Relaxed structures from a DFT study of a Ta vacancy in a stack of amorphous HfO2 between TaN(001) electrodes with 4.8 more O per nm²

They can include metastable forms and reference structures, such as a clean host or a free molecule. Learned potentials proposed many of the starting structures, and made any amorphous part.

A periodic cell (Hf57N65O126Ta64), relaxed in r2SCAN:
312
Lattice="11.2093 0 0 0 11.2093 0 -0.2153 0.2225 28.7962" pbc="T T T"
Ta 10.736 0.127 0.046
N 10.152 2.227 0.024
Ta 3.605 1.08 0.055
N 5.835 1.341 0.108
Ta 7.895 1.914 0.089
Ta 1.228 2.807 0.099
N 3.285 3.246 0.14
Ta 5.445 3.608 0.071
Ta 7.172 6.314 0.069
Ta 2.037 9.793 0.113
N 8.375 10.874 0.063
Ta 9.661 4.334 0.171
N 5.032 5.772 0.173
N 9.336 6.534 0.198
N 6.744 8.375 0.181
N 11.099 9.233 0.173
N 4.185 10.177 0.177
N 0.605 4.898 0.27
N 2.336 7.654 0.291
N 2.838 5.423 1.579
N 8.876 8.688 1.607
Ta 1.646 0.545 2.027
Ta 7.729 3.945 2.115
N 0.241 7.069 2.091
N 4.583 7.995 2.112
N 6.308 10.442 2.103
N 3.721 1.241 2.226
N 8.053 1.666 2.181
N 1.102 2.716 2.239
N 5.47 3.622 2.222
N 7.088 6.102 2.239
N 10.602 0.178 2.281
Ta 10.064 2.436 2.258
Ta 3.213 3.439 2.346
Ta 8.456 10.668 2.294
Ta 5.884 1.384 2.358
Ta 0.828 4.979 2.379
Ta 4.82 5.774 2.368
Ta 9.269 6.723 2.392
Ta 2.428 7.349 2.405
Ta 6.846 8.35 2.355
Ta 10.885 9.156 2.409
N 1.913 9.573 2.361
Ta 4.102 10.224 2.4
N 9.838 4.599 2.458
N 1.488 0.758 4.264
Ta 7.891 1.849 4.338
Ta 1.119 2.945 4.396
Ta 5.4 3.65 4.377
N 7.57 4.044 4.407
Ta 7.149 6.292 4.387
Ta 0.201 7.061 4.383
Ta 4.518 7.774 4.367
Ta 8.831 8.788 4.406
Ta 6.291 10.625 4.373
Ta 10.732 0.09 4.51
Ta 3.576 0.868 4.474
N 10.158 2.26 4.472
N 8.516 10.974 4.491
N 5.686 1.514 4.603
N 3.286 3.115 4.587
Ta 2.814 5.341 4.563
N 2.333 7.597 4.577
N 6.629 8.439 4.611
Ta 1.942 9.793 4.575
N 4.153 9.945 4.631
Ta 9.745 4.464 4.696
N 0.657 5.008 4.72
N 5.023 5.72 4.686
N 9.287 6.639 4.654
N 11.018 9.168 4.672
Ta 1.504 0.56 6.563
N 7.974 1.884 6.572
N 1.114 2.72 6.609
N 5.569 3.737 6.563
N 4.461 7.829 6.607
N 8.833 8.781 6.579
N 6.302 10.636 6.584
N 10.541 0.162 6.747
N 3.71 0.93 6.725
Ta 7.778 4.029 6.737
N 7.135 6.207 6.658
Ta 8.384 10.838 6.725
Ta 5.786 1.638 6.804
Ta 10.087 2.447 6.77
N 2.758 5.343 6.785
Ta 9.304 6.437 6.824
N 0.21 6.939 6.765
Ta 2.27 7.57 6.755
Ta 6.653 8.411 6.811
N 2.096 9.686 6.765
Ta 3.401 3.16 6.852
Ta 0.424 4.748 6.913
Ta 4.976 5.775 6.93
Ta 11.112 9.154 6.924
Ta 4.327 9.944 6.857
N 9.672 4.431 7.702
N 1.512 0.6 8.763
N 10.258 2.141 8.811
Ta 5.294 3.565 8.84
N 7.374 4.166 8.773
N 9.18 7.011 8.836
N 2.413 7.384 8.848
Ta 6.333 10.451 8.808
N 8.448 10.729 8.752
N 5.804 1.398 8.887
Ta 7.051 6.308 8.887
Ta 4.561 7.852 8.87
Ta 1.805 9.607 8.937
Ta 3.605 1.021 8.956
N 2.982 3.004 9.003
Ta 2.842 5.09 9.035
Ta 0.222 7.207 9.019
N 4.046 10.028 9.012
N 0.781 4.672 9.128
N 6.776 8.413 9.065
N 10.819 9.151 9.129
N 4.931 5.703 9.187
Ta 10.417 11.156 9.267
Ta 9.24 3.801 9.633
Ta 0.928 2.511 9.669
Ta 8.721 8.764 9.732
O 8.103 2.543 10.725
O 0.06 0.85 10.778
O 9.447 5.301 10.822
O 6.16 10.699 10.809
O 3.965 0.85 10.909
O 5.165 3.408 10.903
O 7.003 5.947 10.859
O 2.147 9.539 10.928
O 2.922 5.197 11.003
O 0.593 7.037 11.004
O 4.59 7.865 11.026
O 9.458 10.33 10.976
Hf 6.272 1.538 11.078
O 10.694 3.298 11.165
O 1.861 2.437 11.348
Hf 5.119 5.896 11.546
O 8.462 8.114 11.524
Hf 4.224 9.861 11.527
Hf 0.783 5.089 11.868
Hf 3.609 2.931 12.426
Hf 8.548 6.188 12.402
Hf 1.277 8.435 12.497
Hf 0.863 0.883 12.617
Hf 9.004 2.634 12.619
O 7.722 1.005 12.694
O 0.244 10.194 12.774
O 5.34 1.877 12.938
Hf 9.388 9.61 12.867
O 7.862 4.274 12.991
O 4.497 4.74 13.11
O 6.514 6.611 13.096
O 5.388 10.087 13.14
O 1.945 4.038 13.242
O 10.404 7.905 13.183
O 3.053 9.177 13.237
O 10.508 5.317 13.265
O 1.622 6.513 13.298
O 2.705 1.193 13.362
O 10.653 1.881 13.514
Hf 6.175 0.39 13.991
O 7.744 9.067 14.159
Hf 3.042 5.211 14.541
O 4.252 7.005 14.559
O 9.604 10.76 14.577
O 8.644 2.658 14.741
O 8.653 6.202 14.797
Hf 11.045 6.676 14.793
Hf 6.304 7.644 14.763
O 1.205 8.475 14.866
O 3.528 3.133 15.015
Hf 7.499 4.348 15.02
O 0.773 0.473 15.157
Hf 3.298 8.602 15.276
O 4.643 0.582 15.417
Hf 2.714 1.11 15.37
Hf 10.061 1.461 15.574
O 7.152 0.152 15.746
O 1.564 6 15.783
O 5.196 9.193 15.777
O 10.046 8.304 15.866
O 6.344 5.946 16.008
Hf 8.421 9.773 16.024
O 6.271 3.138 16.053
Hf 0.376 9.833 16.086
O -0.059 2.906 16.416
O 2.591 10.33 16.426
O 7.394 8.097 16.604
O 3.757 5.144 16.677
Hf 4.419 3.268 16.903
O 8.455 4.39 16.889
O 10.591 5.793 16.891
Hf 8.665 6.53 16.893
Hf 5.547 10.808 17.047
O 9.955 10.813 16.977
O 2.769 2.031 17.148
O 3.421 7.641 17.156
O 9.004 1.809 17.521
O 5.431 1.587 17.812
Hf 10.354 3.966 17.841
Hf 2.054 6.205 17.775
Hf 5.246 6.432 17.802
O 0.842 8.953 17.86
O 7.255 10.197 17.926
O 0.88 0.554 18.033
Hf 7.281 2.755 18.011
O 5.733 4.349 18.396
O 9.421 7.729 18.371
O 1.295 4.366 18.516
O 7.356 6.349 18.626
Hf 2.297 10.351 18.66
Hf 1.734 2.323 18.849
O 4.454 10.618 18.791
Hf 10.191 0.378 18.895
O 3.718 5.943 19.093
O 5.576 8.098 19.073
Hf 7.625 8.546 19.12
O 10.928 2.41 19.227
O 3.679 3.097 19.174
O 8.527 3.717 19.334
O 0.977 6.833 19.465
Hf 10.891 8.446 19.544
O 9.299 9.871 19.605
Hf 4.714 1.354 19.81
O 6.791 1.651 19.768
O 2.671 0.848 19.924
O 0.597 10.28 20.021
O 2.811 9.068 20.141
O 10.327 5.01 20.215
Hf 4.537 4.537 20.316
Hf 8.184 5.443 20.375
O 9.179 1.212 20.457
Hf 4.777 9.127 20.746
O 8.459 7.396 20.765
Hf 10.028 2.968 21.021
Hf 1.107 5.43 21
O 6.987 9.489 20.961
O 6.336 4.964 21.221
Hf 7.473 0.402 21.266
O 5.293 11.319 21.347
O 0.965 3.261 21.358
O 4.873 2.777 21.468
O 3.094 5.045 21.605
O 10.925 8.492 21.692
O 4.754 7.467 21.781
Hf 1.637 9.63 21.852
O 8.596 4.224 22.106
O 1.904 7.228 22.096
Hf 8.613 8.657 22.362
O 3.558 9.975 22.369
O 8.899 10.672 22.429
O 0.853 11.331 22.598
O 7.2 1.735 22.692
O 10.354 1.968 22.72
O 0.09 5.429 22.705
Hf 6.28 3.546 22.829
Hf 3.691 6.461 23.096
O 9.367 6.956 23.18
Hf 4.43 0.327 23.309
Hf 1.062 2.4 23.294
Hf 0.314 7.41 23.478
Hf 10.351 11.184 23.721
Hf 9.452 4.962 23.824
O 2.819 1.423 23.913
O 4.79 4.754 23.859
O 7.392 8.448 23.959
O 1.496 9.067 23.985
O 6.226 10.89 24.01
O 10.049 9.125 24.19
O 5.268 2.173 24.326
O 2.111 3.846 24.339
O 4.54 7.959 24.503
O 7.53 3.508 24.565
O 2.131 6.643 24.603
O 10.758 3.617 24.659
O 9.035 1.056 24.818
O 0.48 1.158 24.999
Hf 7.095 1.375 25.045
O 8.108 5.862 25.007
O 3.759 10.456 24.988
O 10.703 6.306 25.073
Hf 8.94 7.717 25.307
Hf 6.041 9.304 25.28
Hf 3.905 3.457 25.363
Hf 2.855 8.453 25.491
Hf 0.985 4.955 25.688
Hf 2.25 0.407 25.764
Hf 10.069 2.312 26.291
Hf 7.386 4.525 26.411
O 7.753 8.957 26.456
O 6.331 11.233 26.524
O 2.865 4.769 26.589
O 3.379 1.729 26.677
O 7.867 2.274 26.813
O 5.392 3.818 26.778
O 1.931 9.872 26.8
O 0.659 3.239 26.922
O 9.401 4.349 26.875
O 10.283 0.434 26.978
O 6.822 6.397 27.003
O 10.023 8.084 27.027
O 1.01 6.554 27.104
O 3.5 7.273 27.073
O 5.021 9.168 27.056
Ta 2.606 5.885 28.298
Ta 8.727 9.05 28.341
Ta 6.028 10.628 28.348
N 1.32 0.925 28.545
Ta -0.067 7.322 28.589
N 7.314 4.308 28.69
Ta 4.343 8.161 28.67

A periodic cell (Hf57N65O126Ta64), relaxed in r2SCAN:
312
Lattice="11.2093 0 0 0 11.2093 0 -0.2153 0.2225 28.7962" pbc="T T T"
Ta 10.742 0.128 0.041
Ta 3.611 1.091 0.042
N 10.157 2.213 0.013
N 5.838 1.33 0.083
Ta 7.896 1.896 0.076
Ta 1.226 2.794 0.091
N 3.284 3.256 0.136
Ta 5.458 3.592 0.075
Ta 7.174 6.319 0.071
Ta 2.033 9.786 0.109
N 8.396 10.871 0.057
Ta 9.666 4.317 0.181
N 5.035 5.772 0.181
N 9.334 6.522 0.196
N 6.75 8.366 0.177
N 11.103 9.23 0.173
N 4.179 10.178 0.153
N 0.602 4.885 0.27
N 2.341 7.652 0.287
N 2.841 5.429 1.583
N 8.884 8.685 1.599
Ta 1.654 0.551 2.022
Ta 7.725 3.945 2.128
N 0.237 7.057 2.075
N 4.585 8 2.12
N 6.31 10.443 2.054
N 3.73 1.256 2.187
N 8.069 1.661 2.163
Ta 10.074 2.438 2.242
N 1.104 2.725 2.238
N 5.461 3.62 2.223
N 7.095 6.1 2.242
N 10.617 0.161 2.305
Ta 5.898 1.386 2.33
Ta 3.207 3.452 2.342
Ta 6.847 8.349 2.349
Ta 8.464 10.66 2.288
Ta 0.831 4.984 2.38
Ta 4.833 5.779 2.373
Ta 9.263 6.728 2.392
Ta 2.427 7.354 2.401
Ta 10.895 9.145 2.403
N 1.909 9.571 2.361
Ta 4.097 10.219 2.373
N 9.829 4.59 2.497
N 1.537 0.756 4.238
Ta 7.888 1.856 4.316
Ta 0.197 7.108 4.346
Ta 6.286 10.628 4.335
Ta 3.632 0.868 4.376
N 10.142 2.232 4.429
Ta 1.109 2.925 4.407
Ta 5.374 3.683 4.364
N 7.554 4.056 4.405
Ta 7.119 6.294 4.382
Ta 4.527 7.801 4.374
Ta 8.813 8.795 4.406
N 8.515 10.966 4.468
Ta 10.742 0.123 4.565
N 5.707 1.541 4.596
N 3.287 3.119 4.578
Ta 2.804 5.346 4.558
N 9.286 6.584 4.633
N 2.336 7.6 4.576
N 6.627 8.446 4.627
Ta 1.923 9.788 4.572
N 4.14 9.96 4.633
Ta 9.74 4.407 4.737
N 0.608 5.036 4.685
N 4.994 5.739 4.717
N 10.984 9.193 4.675
Ta 1.471 0.614 6.549
N 6.312 10.618 6.525
N 3.614 0.97 6.588
N 7.962 1.854 6.575
N 1.151 2.735 6.644
N 5.564 3.691 6.582
N 4.431 7.912 6.63
N 8.813 8.832 6.595
Ta 10.096 2.434 6.714
Ta 7.769 3.945 6.669
N 7.157 6.227 6.662
N 0.218 6.945 6.748
Ta 2.256 7.608 6.745
Ta 8.399 10.936 6.685
Ta 5.728 1.535 6.844
N 2.776 5.362 6.776
Ta 6.593 8.432 6.842
N 2.062 9.726 6.786
N 10.53 0.176 6.854
Ta 3.42 3.152 6.858
Ta 0.554 4.715 6.874
Ta 5 5.798 6.937
Ta 9.276 6.775 6.861
Ta 11.087 9.168 6.924
Ta 4.275 10.091 6.895
N 9.729 4.614 7.037
N 1.52 0.644 8.746
N 7.457 4.197 8.729
N 8.423 10.756 8.729
N 10.247 2.283 8.77
N 2.427 7.429 8.847
Ta 6.304 10.53 8.8
Ta 3.695 1.028 8.902
Ta 5.328 3.658 8.872
Ta 7.049 6.331 8.879
N 9.175 7.046 8.865
Ta 4.574 7.877 8.902
N 5.896 1.517 8.955
N 3.025 3.036 8.986
N 0.786 4.711 9.017
Ta 2.878 5.131 9.027
Ta 0.261 7.277 9
Ta 1.819 9.665 8.969
N 6.784 8.465 9.062
N 10.817 9.201 9.138
N 4.043 10.033 9.074
N 4.95 5.762 9.208
Ta 10.402 11.182 9.175
Ta 0.939 2.534 9.634
Ta 9.184 3.778 9.653
Ta 8.703 8.809 9.768
O -0.012 0.879 10.719
O 8.146 2.622 10.748
O 9.483 5.298 10.819
O 6.192 10.695 10.799
O 5.193 3.507 10.914
O 7.025 5.936 10.856
O 4.062 0.921 10.956
O 2.884 5.192 10.994
O 0.61 7.078 11.005
O 4.605 7.889 11.045
O 2.142 9.634 10.961
O 9.394 10.335 10.99
Hf 6.212 1.538 11.108
O 10.774 3.326 11.157
O 1.888 2.355 11.286
O 8.433 8.11 11.536
Hf 4.243 9.91 11.543
Hf 5.136 5.893 11.562
Hf 0.748 5.128 11.864
Hf 3.572 2.947 12.391
Hf 8.545 6.188 12.406
Hf 0.848 0.878 12.538
Hf 1.285 8.453 12.512
O 7.678 1.094 12.68
Hf 9.026 2.653 12.651
O 0.222 10.195 12.763
Hf 9.365 9.597 12.868
O 5.32 2.031 12.991
O 7.864 4.282 13.001
O 4.45 4.761 13.114
O 6.495 6.597 13.093
O 5.369 10.313 13.14
O 1.915 4.032 13.205
O 10.395 7.898 13.184
O 3.098 9.143 13.24
O 10.481 5.313 13.283
O 1.594 6.513 13.315
O 2.662 1.201 13.364
O 10.669 1.858 13.508
Hf 6.145 0.567 14.056
O 7.735 9.006 14.167
Hf 3.013 5.194 14.545
O 9.508 10.796 14.532
O 4.254 6.973 14.591
O 8.639 2.646 14.74
O 8.594 6.214 14.798
Hf 11.043 6.684 14.8
Hf 6.312 7.598 14.789
O 1.205 8.499 14.845
O 3.453 3.14 15.046
Hf 7.479 4.331 15.026
O 0.739 0.43 15.202
Hf 3.303 8.575 15.287
Hf 2.662 1.115 15.376
O 4.605 0.632 15.472
Hf 10.051 1.419 15.565
O 5.202 9.194 15.735
O 7.133 0.158 15.773
O 1.58 6.055 15.802
O 10.05 8.312 15.868
O 6.244 3.103 16.029
O 6.339 5.914 16.037
Hf 8.394 9.766 16.004
Hf 0.391 9.801 16.132
O -0.06 2.884 16.378
O 2.598 10.308 16.447
O 7.391 8.083 16.638
O 3.751 5.124 16.702
O 10.567 5.76 16.825
Hf 4.397 3.238 16.913
O 8.44 4.361 16.885
Hf 8.65 6.5 16.902
O 9.944 10.797 16.948
Hf 5.524 10.788 17.051
O 2.75 2.002 17.178
O 3.461 7.631 17.182
O 9.009 1.795 17.52
O 5.43 1.573 17.831
Hf 10.365 3.934 17.799
Hf 2.08 6.196 17.795
Hf 5.248 6.409 17.824
O 0.864 8.906 17.881
O 7.241 10.185 17.928
Hf 7.271 2.743 18.024
O 0.868 0.521 18.063
O 5.734 4.31 18.401
O 9.435 7.665 18.386
O 1.285 4.344 18.48
O 7.35 6.32 18.636
Hf 2.307 10.327 18.684
O 4.459 10.602 18.806
Hf 10.169 0.372 18.871
Hf 1.729 2.305 18.886
O 3.727 5.923 19.118
O 5.587 8.08 19.088
Hf 7.633 8.527 19.109
O 10.919 2.404 19.213
O 3.672 3.082 19.194
O 8.533 3.705 19.334
O 0.986 6.802 19.479
Hf 10.894 8.416 19.562
O 9.316 9.846 19.567
Hf 4.717 1.338 19.822
O 6.798 1.642 19.78
O 2.677 0.824 19.946
O 0.619 10.232 20.042
O 2.835 9.037 20.15
Hf 4.542 4.514 20.338
O 10.329 5.002 20.252
Hf 8.198 5.428 20.383
O 9.185 1.19 20.454
O 8.458 7.386 20.766
Hf 4.795 9.107 20.758
Hf 10.031 2.954 21.015
Hf 1.111 5.413 21.02
O 7.004 9.479 20.957
O 6.345 4.945 21.226
Hf 7.478 0.387 21.274
O 0.981 3.236 21.335
O 5.304 11.302 21.354
O 4.88 2.756 21.483
O 3.1 5.026 21.622
O 10.924 8.461 21.699
O 4.769 7.446 21.793
Hf 1.649 9.603 21.858
O 8.594 4.2 22.114
O 1.909 7.213 22.105
Hf 8.617 8.637 22.367
O 3.568 9.957 22.376
O 8.913 10.652 22.424
O 0.858 11.305 22.601
O 7.211 1.718 22.702
O 10.367 1.955 22.713
O 0.108 5.4 22.73
Hf 6.298 3.531 22.835
Hf 3.702 6.447 23.109
O 9.372 6.931 23.18
Hf 4.437 0.312 23.312
Hf 1.071 2.385 23.293
Hf 0.317 7.393 23.488
Hf 10.359 11.166 23.721
Hf 9.452 4.942 23.833
O 2.822 1.405 23.907
O 4.805 4.743 23.863
O 7.397 8.43 23.963
O 1.498 9.049 23.993
O 6.234 10.873 24.009
O 10.052 9.106 24.191
O 5.277 2.159 24.332
O 2.119 3.829 24.339
O 4.545 7.946 24.507
O 7.543 3.496 24.57
O 2.137 6.628 24.609
O 10.764 3.6 24.66
O 9.043 1.04 24.816
O 0.487 1.148 24.993
Hf 7.102 1.356 25.046
O 8.11 5.849 25.013
O 3.764 10.445 24.992
O 10.703 6.291 25.082
Hf 8.945 7.7 25.312
Hf 6.049 9.291 25.284
Hf 3.917 3.449 25.367
Hf 2.861 8.443 25.495
Hf 0.994 4.943 25.686
Hf 2.254 0.396 25.764
Hf 10.076 2.299 26.288
Hf 7.393 4.514 26.418
O 7.762 8.943 26.458
O 6.338 11.214 26.522
O 2.874 4.759 26.586
O 3.386 1.723 26.671
O 7.872 2.256 26.812
O 5.401 3.809 26.779
O 1.933 9.862 26.798
O 0.666 3.228 26.917
O 9.405 4.329 26.877
O 10.296 0.417 26.972
O 6.825 6.385 27.007
O 10.035 8.077 27.027
O 1.017 6.538 27.107
O 3.505 7.258 27.071
O 5.024 9.151 27.053
Ta 2.614 5.873 28.3
Ta 8.74 9.048 28.338
Ta 6.021 10.614 28.354
N 1.331 0.915 28.529
Ta -0.066 7.308 28.591
N 7.321 4.296 28.702
Ta 4.34 8.153 28.666

A periodic cell (Hf57N65O126Ta65), relaxed in r2SCAN:
313
Lattice="11.2093 0 0 0 11.2093 0 -0.2153 0.2225 28.7962" pbc="T T T"
Ta 10.768 0.14 0.043
Ta 3.645 1.096 0.015
Ta 7.17 6.34 0.04
N 5.856 1.343 0.086
Ta 7.942 1.939 0.116
N 10.193 2.284 0.084
Ta 1.273 2.806 0.072
N 3.324 3.259 0.112
Ta 5.492 3.562 0.058
Ta 9.645 4.383 0.107
Ta 2.039 9.81 0.078
N 8.425 10.895 0.074
N 0.633 4.897 0.212
N 5.072 5.782 0.164
N 9.355 6.522 0.161
N 2.376 7.682 0.249
N 6.779 8.395 0.167
N 11.128 9.257 0.153
N 4.206 10.194 0.151
N 2.889 5.451 1.546
N 8.917 8.682 1.58
Ta 1.663 0.585 1.997
N 0.278 7.086 2.017
Ta 7.753 3.954 2.064
N 4.621 8.014 2.074
N 6.354 10.476 2.082
N 3.724 1.264 2.151
N 1.121 2.769 2.2
N 5.511 3.649 2.229
N 7.138 6.12 2.228
N 10.626 0.198 2.261
Ta 5.883 1.408 2.311
N 8.016 1.679 2.307
Ta 10.006 2.39 2.302
Ta 3.276 3.472 2.312
Ta 0.906 5.016 2.316
Ta 6.878 8.365 2.335
N 1.956 9.6 2.317
Ta 8.493 10.662 2.282
N 9.898 4.559 2.368
Ta 4.867 5.795 2.354
Ta 9.326 6.751 2.371
Ta 2.474 7.391 2.361
Ta 10.935 9.186 2.377
Ta 4.154 10.231 2.358
N 1.552 0.766 4.207
Ta 3.66 0.859 4.329
N 7.594 4.154 4.308
Ta 0.257 7.106 4.282
Ta 4.554 7.79 4.313
Ta 6.277 10.482 4.345
N 10.269 2.243 4.382
Ta 1.252 2.967 4.361
Ta 5.522 3.524 4.401
Ta 7.175 6.34 4.367
Ta 8.858 8.774 4.419
Ta 10.775 0.057 4.473
Ta 7.972 1.964 4.498
N 3.394 3.089 4.522
N 0.589 5.024 4.507
Ta 2.847 5.344 4.534
N 8.49 10.99 4.456
N 5.819 1.366 4.59
Ta 9.723 4.402 4.616
N 9.361 6.585 4.593
N 2.378 7.58 4.564
Ta 1.962 9.772 4.556
N 4.143 9.946 4.632
N 5.079 5.684 4.685
N 6.67 8.407 4.655
N 11.037 9.148 4.692
Ta 1.527 0.53 6.5
N 3.616 0.976 6.514
Ta 10.184 2.478 6.536
N 1.2 2.695 6.555
N 5.601 3.69 6.638
Ta 7.762 3.983 6.589
N 7.171 6.186 6.64
N 4.585 7.973 6.579
N 8.857 8.772 6.644
N 6.356 10.586 6.571
N 10.557 0.209 6.694
N 8.003 1.787 6.663
Ta 0.641 4.761 6.671
N 2.811 5.283 6.709
N 0.333 7.006 6.688
Ta 2.544 7.471 6.745
Ta 8.486 10.801 6.672
Ta 5.706 1.508 6.82
Ta 3.445 3.127 6.783
Ta 9.306 6.752 6.811
N 2.087 9.598 6.751
N 9.777 4.613 6.935
Ta 4.996 5.795 6.92
Ta 6.656 8.352 6.902
Ta 11.068 9.166 6.937
Ta 4.278 10.14 6.88
N 1.611 0.588 8.695
N 10.241 2.343 8.655
Ta 3.788 0.955 8.833
Ta 8.155 2.132 8.783
N 7.662 4.124 8.771
N 0.709 4.829 8.803
Ta 6.376 10.377 8.823
N 8.488 10.919 8.792
Ta 10.651 11.249 8.841
N 3.037 3.022 8.881
Ta 5.237 3.676 8.9
Ta 7.348 6.221 8.895
Ta 0.248 7.206 8.945
N 2.432 7.428 8.873
Ta 4.554 7.814 8.902
Ta 1.82 9.635 8.95
N 6.003 1.483 8.976
Ta 2.869 5.168 8.994
N 9.394 6.672 8.951
N 4.079 9.955 9.043
N 6.984 8.36 9.082
N 5.036 5.756 9.237
N 10.798 9.195 9.24
Ta 9.862 4.469 9.377
Ta 0.975 2.539 9.52
Ta 8.827 9.024 9.936
O 11.101 0.865 10.599
O 8.006 2.22 10.78
O 6.164 10.573 10.801
O 4.035 0.803 10.92
O 5.138 3.449 10.898
O 10.999 3.489 10.869
O 2.696 4.991 10.926
O 7.175 5.873 10.885
O 0.651 7.078 11.004
O 4.63 7.851 11.037
O 2.122 9.633 10.958
O 9.71 5.335 11.129
Hf 6.065 1.386 11.246
O 1.888 2.213 11.178
O 9.015 10.37 11.27
Hf 5.271 5.918 11.542
Hf 4.2 9.888 11.539
O 8.554 8.017 11.56
Hf 0.66 5.199 11.981
Hf 3.443 3.033 12.304
Hf 0.76 0.846 12.41
Hf 8.584 6.202 12.55
Hf 1.264 8.444 12.511
Hf 8.814 2.555 12.63
O 0.151 10.158 12.74
O 7.474 1.094 12.881
O 5.151 2.139 13.022
O 7.806 4.264 13.025
O 4.36 4.849 13.037
Hf 9.309 9.517 13.021
O 6.472 6.658 13.08
O 5.227 10.566 13.114
O 1.856 4.023 13.226
O 10.385 7.812 13.236
O 3.092 9.093 13.241
O 2.512 1.265 13.376
O 10.545 1.824 13.354
O 1.613 6.533 13.362
O 10.498 5.27 13.533
Hf 5.929 0.736 14.207
O 7.674 8.985 14.232
Hf 2.997 5.206 14.549
O 9.473 10.78 14.626
O 4.235 6.971 14.663
O 8.577 2.624 14.756
O 8.447 6.239 14.821
Hf 6.268 7.564 14.834
Hf 11.062 6.696 14.899
O 1.16 8.531 14.871
O 3.384 3.193 15.098
Hf 7.438 4.3 15.058
O 0.635 0.455 15.252
Hf 3.25 8.58 15.318
Hf 2.516 1.207 15.383
O 4.44 0.684 15.61
Hf 9.979 1.431 15.584
O 5.151 9.232 15.712
O 7.035 0.157 15.814
O 1.595 6.084 15.852
O 9.978 8.313 15.896
O 6.177 3.053 16.006
O 6.283 5.883 16.077
Hf 8.307 9.786 16.077
Hf 0.319 9.822 16.154
O -0.096 2.908 16.332
O 2.513 10.308 16.468
O 7.313 8.078 16.701
O 3.735 5.134 16.761
O 10.518 5.762 16.828
O 8.396 4.364 16.898
Hf 8.599 6.502 16.92
Hf 4.34 3.229 16.951
O 9.873 10.783 17.031
Hf 5.447 10.769 17.1
O 2.663 2.059 17.218
O 3.444 7.658 17.227
O 8.984 1.832 17.497
Hf 10.329 3.911 17.78
Hf 2.085 6.199 17.837
O 5.381 1.565 17.872
Hf 5.225 6.4 17.853
O 0.802 8.916 17.904
O 7.177 10.189 17.978
O 0.841 0.54 18.087
Hf 7.231 2.724 18.056
O 5.712 4.284 18.419
O 9.391 7.662 18.404
O 1.244 4.355 18.512
O 7.312 6.309 18.663
Hf 2.255 10.332 18.689
O 4.408 10.587 18.849
Hf 10.173 0.331 18.935
Hf 1.689 2.319 18.954
O 5.549 8.08 19.115
Hf 7.587 8.517 19.144
O 10.87 2.405 19.207
O 3.64 3.083 19.236
O 3.711 5.927 19.164
O 8.493 3.692 19.353
O 0.955 6.805 19.494
Hf 10.852 8.403 19.574
O 9.259 9.827 19.625
O 6.773 1.623 19.796
Hf 4.681 1.338 19.858
O 2.645 0.816 19.979
O 0.544 10.26 20.043
O 2.771 9.043 20.168
O 10.293 5.003 20.27
Hf 4.525 4.509 20.369
Hf 8.176 5.423 20.396
O 9.157 1.186 20.468
O 8.436 7.379 20.783
Hf 4.748 9.111 20.772
Hf 9.998 2.954 21.016
Hf 1.092 5.401 21.014
O 6.962 9.463 20.994
O 6.326 4.947 21.242
Hf 7.453 0.371 21.287
O 0.971 3.214 21.304
O 5.281 11.299 21.377
O 4.872 2.75 21.503
O 3.075 5.001 21.644
O 10.913 8.468 21.708
O 4.731 7.442 21.793
Hf 1.618 9.621 21.868
O 8.564 4.193 22.125
O 1.888 7.186 22.098
Hf 8.607 8.638 22.374
O 3.538 9.965 22.386
O 8.897 10.652 22.433
O 0.849 11.33 22.599
O 7.208 1.711 22.707
O 10.351 1.965 22.713
O 0.093 5.378 22.727
Hf 6.305 3.526 22.841
Hf 3.682 6.436 23.111
O 9.376 6.932 23.179
Hf 4.42 0.315 23.332
Hf 1.058 2.395 23.29
Hf 0.311 7.382 23.48
Hf 10.347 11.17 23.721
Hf 9.445 4.942 23.83
O 2.819 1.435 23.925
O 4.804 4.742 23.862
O 7.394 8.417 23.968
O 1.48 9.046 23.976
O 6.22 10.874 24.021
O 10.041 9.112 24.193
O 5.281 2.16 24.333
O 2.108 3.846 24.327
O 4.538 7.964 24.501
O 7.551 3.495 24.571
O 2.133 6.633 24.6
O 10.76 3.601 24.651
O 9.037 1.04 24.817
O 0.478 1.154 24.982
O 8.103 5.854 24.998
O 3.728 10.457 24.997
Hf 7.1 1.366 25.064
O 10.7 6.289 25.083
Hf 3.908 3.446 25.346
Hf 8.95 7.703 25.318
Hf 6.058 9.286 25.282
Hf 2.85 8.445 25.485
Hf 0.994 4.948 25.688
Hf 2.236 0.417 25.781
Hf 10.064 2.322 26.267
Hf 7.372 4.529 26.402
O 7.783 8.969 26.452
O 6.358 11.236 26.528
O 2.88 4.764 26.568
O 3.406 1.732 26.661
O 7.894 2.285 26.818
O 5.405 3.811 26.756
O 1.921 9.864 26.788
O 0.663 3.228 26.901
O 9.415 4.37 26.857
O 10.304 0.475 26.979
O 6.826 6.424 26.975
O 3.551 7.267 27.042
O 10.059 8.1 27.017
O 1.059 6.584 27.068
O 5.047 9.182 27.05
Ta 2.651 5.904 28.266
Ta 8.775 9.071 28.332
Ta 6.049 10.631 28.348
N 1.361 0.936 28.493
Ta -0.021 7.314 28.57
N 7.326 4.334 28.654
Ta 4.371 8.166 28.655
